Relaxed surfaces of TiO2 (C2/m)

Miller indices refer to the conventional cell with roughly a = 29.0 Å, b = 3.8 Å, c = 11.3 Å, beta = 97.5°. A slab's termination, or an adsorbate's site, needn't be the most stable one. Unless it was free, the lattice is the bulk crystal's, which may come from another functional.

A (001) slab (32 O and 16 Ti atoms), relaxed in r2SCAN:
48
Lattice="3.722 0 0 1.861 14.3977 0 0 0 24.5314" pbc="T T F"
O 1.861 0.722 7.4
O 1.861 12.904 7.54
O 3.722 11.247 7.679
Ti 3.722 13.356 7.836
Ti 1.861 10.882 8.096
O 1.861 9.092 8.29
O 1.861 3.507 8.728
O 3.722 5.748 8.757
Ti 1.861 1.497 9.066
Ti 3.722 3.978 9.097
O 3.722 1.913 9.177
O 3.722 13.891 9.542
O 1.861 10.953 9.899
Ti 1.861 8.878 10.143
O 3.722 8.471 10.271
Ti 3.722 6.485 10.47
O 1.861 6.915 10.477
O 3.722 4.45 10.829
O 1.861 1.398 11.172
O 1.861 13.496 11.553
Ti 3.722 13.908 11.585
O 3.722 11.897 11.726
Ti 1.861 11.483 11.754
O 1.861 9.617 12.031
O 3.722 6.317 12.5
O 1.861 4.037 12.806
Ti 3.722 4.451 12.778
Ti 1.861 2.026 12.947
O 3.722 2.438 12.979
O 1.861 0.139 13.36
O 1.861 11.485 13.702
O 3.722 9.02 14.054
Ti 1.861 9.45 14.061
O 1.861 7.464 14.261
Ti 3.722 7.057 14.388
O 3.722 4.981 14.632
O 1.861 2.044 14.989
Ti 1.861 11.957 15.434
O 1.861 14.022 15.354
Ti 1.861 0.04 15.465
O 1.861 10.187 15.774
O 3.722 12.428 15.803
O 3.722 6.842 16.242
Ti 3.722 5.053 16.436
Ti 1.861 2.578 16.695
O 1.861 4.687 16.852
O 3.722 3.03 16.992
O 1.861 0.815 17.132

A (100) slab (32 O and 16 Ti atoms), relaxed in r2SCAN:
48
Lattice="3.722 0 0 0 11.6232 0 0 0 27.4181" pbc="T T F"
O 0 6.794 7.341
O 0 2.931 7.361
Ti 1.861 2.883 7.848
Ti 1.861 6.843 7.829
O 1.861 4.867 8.246
O 1.861 1.048 8.304
O 1.861 8.687 8.265
O 1.861 2.956 9.826
O 1.861 6.796 9.806
Ti 1.861 8.595 10.037
Ti 1.861 1.158 10.077
Ti 1.861 4.876 10.125
O 0 0.751 10.505
O 0 9.002 10.474
O 0 4.886 10.557
O 1.861 1.029 12.14
O 1.861 8.714 12.106
O 1.861 4.882 12.158
Ti 0 8.777 12.523
Ti 0 0.968 12.563
Ti 0 4.888 12.588
O 0 2.931 12.906
O 0 6.833 12.915
O 0 10.677 12.938
O 0 0.983 14.503
O 0 4.885 14.512
O 0 8.762 14.48
Ti 0 2.928 14.83
Ti 0 6.849 14.855
Ti 0 10.662 14.895
O 1.861 2.934 15.26
O 1.861 6.787 15.278
O 1.861 10.725 15.312
O 0 2.93 16.861
O 0 7.065 16.913
O 0 10.437 16.944
Ti 1.861 2.94 17.293
Ti 1.861 6.658 17.341
Ti 1.861 10.844 17.381
O 1.861 1.02 17.613
O 1.861 4.86 17.592
O 1.861 6.768 19.115
O 1.861 2.949 19.172
O 1.861 10.752 19.153
Ti 1.861 0.973 19.59
Ti 1.861 4.933 19.57
O 0 1.022 20.077
O 0 4.885 20.058

A (20-1) slab (64 O and 32 Ti atoms), relaxed in r2SCAN with the first 66 atoms held:
96
Lattice="3.722 0 0 1.861 17.2668 0 0 0 35.4662" pbc="T T F"
O 3.722 14.166 11.723
O 3.722 17.165 11.704
O 3.722 10.345 11.797
Ti 1.861 13.579 11.828
O 3.722 7.239 11.99
Ti 1.861 10.727 11.979
O 3.722 4.848 12.671
Ti 1.861 1.511 12.822
O 1.861 15.379 12.848
O 3.722 1.888 13.011
Ti 3.722 15.755 13.037
O 1.861 12.419 13.189
Ti 3.722 6.54 13.88
O 1.861 10.028 13.869
Ti 3.722 3.688 14.031
O 1.861 3.101 14.137
O 1.861 6.922 14.062
O 1.861 0.102 14.155
O 3.722 8.226 14.934
Ti 1.861 11.604 14.935
O 3.722 14.996 14.87
O 3.722 5.127 15.104
Ti 1.861 8.534 15.228
O 3.722 11.955 15.162
Ti 3.722 16.608 15.949
O 1.861 13.285 16.063
O 1.861 16.93 16.232
O 1.861 10.293 16.343
Ti 3.722 13.636 16.293
O 1.861 1.154 16.957
O 1.861 7.929 16.99
O 3.722 15.215 17.378
Ti 3.722 1.261 17.537
Ti 1.861 9.463 17.929
O 3.722 12.775 18.088
O 3.722 2.795 18.476
O 3.722 9.57 18.509
O 3.722 0.431 19.123
O 1.861 11.061 19.234
Ti 3.722 14.355 19.173
O 1.861 14.706 19.403
Ti 3.722 11.382 19.517
Ti 3.722 2.19 20.239
O 3.722 16.036 20.304
O 1.861 5.597 20.362
O 1.861 2.498 20.532
Ti 1.861 16.387 20.531
O 3.722 12.995 20.597
O 3.722 7.623 21.33
O 3.722 10.622 21.311
O 3.722 3.802 21.404
Ti 1.861 7.036 21.435
O 3.722 0.696 21.597
Ti 1.861 4.184 21.586
O 1.861 15.572 22.277
Ti 3.722 12.235 22.429
O 1.861 8.836 22.455
Ti 3.722 9.212 22.644
O 1.861 12.612 22.618
O 1.861 5.876 22.796
O 1.861 3.485 23.476
Ti 1.861 17.264 23.487
Ti 1.861 14.412 23.638
O 1.861 0.379 23.669
O 3.722 13.825 23.743
O 3.722 10.826 23.762
O 1.861 7.852 7.385
Ti 3.722 8.017 7.932
O 1.861 2.08 8.583
O 3.722 9.448 8.936
O 3.722 4.082 9.55
O 3.722 7.032 9.489
O 3.722 0.241 9.623
Ti 1.861 3.5 9.65
Ti 1.861 0.685 9.863
O 1.861 5.288 10.709
Ti 3.722 8.72 10.687
O 1.861 12.13 10.754
Ti 3.722 5.691 10.865
O 1.861 2.293 11.018
O 1.861 9.022 10.966
O 3.722 8.431 24.448
O 3.722 1.702 24.5
Ti 1.861 5.033 24.601
O 1.861 15.861 24.712
Ti 1.861 2.004 24.779
O 3.722 5.436 24.757
Ti 3.722 10.039 25.603
Ti 3.722 7.224 25.816
O 1.861 10.483 25.843
O 1.861 6.641 25.916
O 1.861 3.692 25.977
O 1.861 1.276 26.53
O 3.722 8.644 26.884
Ti 1.861 2.707 27.534
O 3.722 2.872 28.082

A (51-1) slab (128 O and 64 Ti atoms), relaxed in r2SCAN:
192
Lattice="12.2046 0 0 -4.6507 16.5 0 0 0 27.9792" pbc="T T F"
O 7.23 7.09 7.452
O 6.161 1.646 7.719
O 7.429 9.943 7.672
Ti 3.674 4.64 7.935
O 5.453 4.903 8.064
O 0.188 12.932 8.164
O -0.074 15.802 8.327
O 3.79 3.009 8.432
Ti 7.252 5.609 8.516
Ti 8.971 10.617 8.451
O 9.785 2.223 8.605
O -0.748 7.441 8.633
O -1.328 10.476 8.56
Ti 7.257 8.465 8.718
Ti 6.169 0.161 8.773
O 9.158 5.405 8.751
O 2.625 5.632 8.909
Ti 5.717 2.912 8.98
O 7.417 3.692 9.134
O 3.944 13.463 9.1
O 3.431 16.342 9.1
Ti 0.287 11.471 9.234
O 8.97 8.899 9.287
Ti -0.089 14.336 9.391
Ti -1.51 6.032 9.52
O 8.453 11.864 9.47
O 2.793 8.271 9.568
O 2.18 11.227 9.6
Ti 9.757 0.767 9.716
Ti 9.326 3.548 9.77
Ti -1.219 8.841 9.793
O 7.051 6.631 9.895
O 1.554 14.826 9.895
O -1.179 4.321 9.987
O 5.753 1.311 10.106
O 0.379 9.585 10.13
O 11.503 0.512 10.203
Ti 3.899 11.993 10.223
O 6.268 8.955 10.266
O 7.825 14.374 10.268
Ti 3.416 14.739 10.272
O -0.288 12.491 10.546
Ti 2.758 6.661 10.562
O 5.845 11.905 10.619
Ti 2.253 9.525 10.717
O 5.092 3.618 10.773
O 5.075 15.44 10.816
O -1.62 7.186 10.926
O 9.165 1.934 10.958
O 4.523 6.626 10.993
O -1.052 14.857 11.042
O 3.979 10.245 11.083
Ti 7.685 12.757 11.085
Ti 6.817 15.537 11.303
O 3.346 1.266 11.493
O -1.986 9.548 11.543
O 3.351 13.105 11.48
O 2.729 5.055 11.568
Ti 6.221 7.304 11.552
Ti 5.923 10.305 11.649
O 8.718 4.263 11.663
O 1.874 7.802 11.83
Ti 5.024 2.025 11.859
O -2.754 12.578 11.902
O 7.696 10.761 12.02
Ti 4.416 4.874 12.096
O 8.055 7.419 12.191
O 2.787 15.426 12.174
Ti -0.937 13.22 12.267
O 6.312 5.644 12.421
O 6.877 13.763 12.441
Ti -1.228 16.233 12.416
O 6.887 1.865 12.523
O 1.583 10.186 12.544
Ti 9.736 7.824 12.588
O 5.676 8.583 12.723
Ti -2.687 10.818 12.731
Ti 8.749 2.637 12.765
O 0.941 13.146 12.845
O 5.08 0.204 12.888
Ti 8.189 5.487 13.029
O 6.749 16.21 13.134
O 4.509 3.231 13.161
O -0.908 11.519 13.187
Ti 2.754 13.796 13.285
Ti 6.926 0.184 13.43
O 10.46 2.467 13.41
O 9.883 6.218 13.362
O 5.289 10.897 13.414
O -1.395 14.483 13.508
Ti 1.685 8.498 13.65
O 8.718 0.781 13.776
Ti 0.95 11.443 13.765
O 3.996 5.533 13.929
O 4.61 13.824 13.86
O 2.442 0.244 14.021
O -2.553 9.139 13.958
O 8.099 3.851 14.051
O 2.834 12.06 14.119
O 3.377 8.603 14.203
Ti 6.494 14.441 14.214
Ti 10.409 0.886 14.329
Ti 5.168 9.2 14.549
O 8.839 11.401 14.471
O 2.211 3.166 14.618
O 1.634 6.917 14.569
O 2.154 14.986 14.566
Ti 4.689 12.088 14.694
O 7.585 6.153 14.818
O 0.694 9.673 14.846
O -3.853 14.365 14.792
Ti 3.906 3.896 14.95
O 7.014 9.179 15.091
O 6.503 12.738 15.135
Ti 3.345 6.747 15.214
Ti -2.074 15.066 15.248
O 6.418 0.801 15.256
Ti 2.358 1.56 15.391
O 5.861 15.698 15.435
O 5.207 7.518 15.456
O 0.567 12.12 15.538
O 5.782 3.74 15.558
Ti 8.671 9.65 15.563
Ti 8.38 12.663 15.712
O 4.039 1.965 15.789
O 4.657 10.457 15.805
Ti 7.678 4.509 15.883
O -0.252 15.123 15.959
O 10.221 1.582 16.149
Ti 7.07 7.358 16.12
O -2.006 13.306 16.077
O 3.376 5.12 16.316
Ti 1.521 15.579 16.33
Ti 5.874 2.08 16.427
O 9.365 4.328 16.412
O -2.775 16.336 16.436
O 8.748 8.118 16.487
O 4.092 12.779 16.499
Ti 0.627 10.347 16.677
O 8.496 11.027 16.937
Ti -0.241 13.127 16.894
O 3.465 15.639 16.896
O 7.571 2.758 16.986
O 2.929 7.449 17.021
O 1.509 2.198 17.053
O 7.003 5.765 17.206
O 2.369 10.444 17.163
Ti 5.191 16.359 17.262
Ti 9.337 2.722 17.417
O 7.731 13.393 17.433
O 1.599 13.978 17.36
O 5.826 0.429 17.714
Ti 4.027 11.145 17.707
O -0.381 11.51 17.711
O 0.592 8.872 17.776
Ti 3.545 13.891 17.756
O 7.065 16.298 17.849
O 6.341 8.073 17.873
O 1.069 5.063 17.992
O 5.044 2.753 18.084
O 5.89 11.057 18.084
Ti 1.109 0.543 18.187
Ti 2.769 5.836 18.209
Ti 2.337 8.617 18.264
O 9.301 1.113 18.412
O 5.264 14.656 18.38
Ti 1.4 3.352 18.459
O -1.009 14.02 18.509
Ti 7.533 11.548 18.589
O 3.125 0.485 18.692
Ti 7.157 14.412 18.745
O 4.677 5.691 18.845
O 4.012 9.542 18.879
O 3.5 12.42 18.879
Ti 6.378 6.472 19
O 9.469 3.752 19.071
O 2.936 3.979 19.228
Ti 5.925 9.222 19.206
Ti 4.837 0.919 19.261
O 0.637 1.943 19.346
O 2.31 7.161 19.374
O -3.432 15.407 19.419
Ti 4.842 3.775 19.464
O 8.304 6.375 19.547
Ti -1.527 15.267 19.528
O 7.518 10.082 19.653
O 7.256 12.952 19.815
O 6.642 4.481 19.915
Ti 8.421 4.743 20.044
O 5.934 7.738 20.26
O 0.015 15.941 20.308
O 4.864 2.294 20.528

A (40-1) slab (64 O and 32 Ti atoms), relaxed in r2SCAN with the first 44 atoms held:
96
Lattice="3.722 0 0 1.861 25.6747 0 0 0 29.0309" pbc="T T F"
O 1.861 15.496 11.557
Ti 1.861 1.442 11.751
O 1.861 17.93 11.841
O 3.722 1.72 12.067
O 3.722 22.843 12.234
Ti 3.722 8.958 12.422
O 3.722 25.31 12.459
O 1.861 20.81 12.701
O 1.861 9.134 12.809
O 3.722 4.592 12.859
Ti 1.861 16.567 13.002
Ti 3.722 21.049 13.046
O 3.722 7.064 13.123
O 1.861 2.424 13.565
O 3.722 16.45 13.58
Ti 3.722 3.008 13.687
O 1.861 12.071 13.811
Ti 3.722 23.934 13.839
O 3.722 10.017 14.105
O 1.861 24.127 14.222
Ti 1.861 10.303 14.417
O 3.722 19.579 14.388
Ti 3.722 5.709 14.614
O 3.722 22.108 14.643
O 1.861 17.561 14.809
O 1.861 5.996 14.926
O 3.722 3.941 15.22
Ti 3.722 17.753 15.192
Ti 1.861 13.005 15.344
O 3.722 13.588 15.466
O 3.722 25.238 15.451
O 1.861 8.948 15.908
Ti 3.722 20.638 15.985
Ti 1.861 25.12 16.029
O 3.722 6.878 16.222
O 1.861 11.42 16.172
O 1.861 20.877 16.33
Ti 1.861 7.054 16.609
O 3.722 16.377 16.572
O 3.722 18.844 16.797
O 1.861 14.292 16.964
O 1.861 23.757 17.19
Ti 3.722 14.571 17.28
O 3.722 0.517 17.474
O 1.861 21.844 7.322
O 3.722 19.76 7.623
O 1.861 3.584 8.036
Ti 1.861 20.074 8.003
O 3.722 1.488 8.32
Ti 1.861 1.823 8.702
Ti 1.861 22.771 8.836
O 1.861 9.339 9.048
O 3.722 23.354 8.97
O 1.861 18.663 9.445
Ti 1.861 4.501 9.563
Ti 3.722 9.297 9.615
O 3.722 5.077 9.682
O 1.861 21.141 9.661
O 3.722 16.563 9.754
O 1.861 0.408 10.131
Ti 1.861 16.78 10.199
O 1.861 2.874 10.38
O 1.861 23.962 10.526
O 3.722 7.825 10.72
Ti 3.722 24.262 10.819
Ti 1.861 19.707 10.993
O 3.722 10.27 11.073
O 1.861 5.752 11.214
O 3.722 19.943 11.343
Ti 3.722 6.056 11.518
Ti 1.861 9.956 17.513
O 3.722 21.744 17.688
O 3.722 10.26 17.817
O 1.861 5.743 17.958
Ti 1.861 21.98 18.037
Ti 3.722 17.425 18.212
O 1.861 8.187 18.311
O 1.861 17.726 18.505
O 3.722 13.139 18.651
Ti 1.861 24.907 18.832
O 3.722 15.604 18.9
O 1.861 10.936 19.349
O 3.722 25.124 19.277
Ti 1.861 6.715 19.416
O 1.861 20.546 19.37
Ti 3.722 11.512 19.468
O 1.861 23.024 19.586
O 3.722 6.673 19.983
O 3.722 18.333 20.061
Ti 1.861 18.917 20.195
Ti 3.722 14.19 20.329
O 1.861 14.525 20.711
O 3.722 12.429 20.995
Ti 1.861 21.613 21.028
O 3.722 21.927 21.408
O 1.861 19.844 21.709
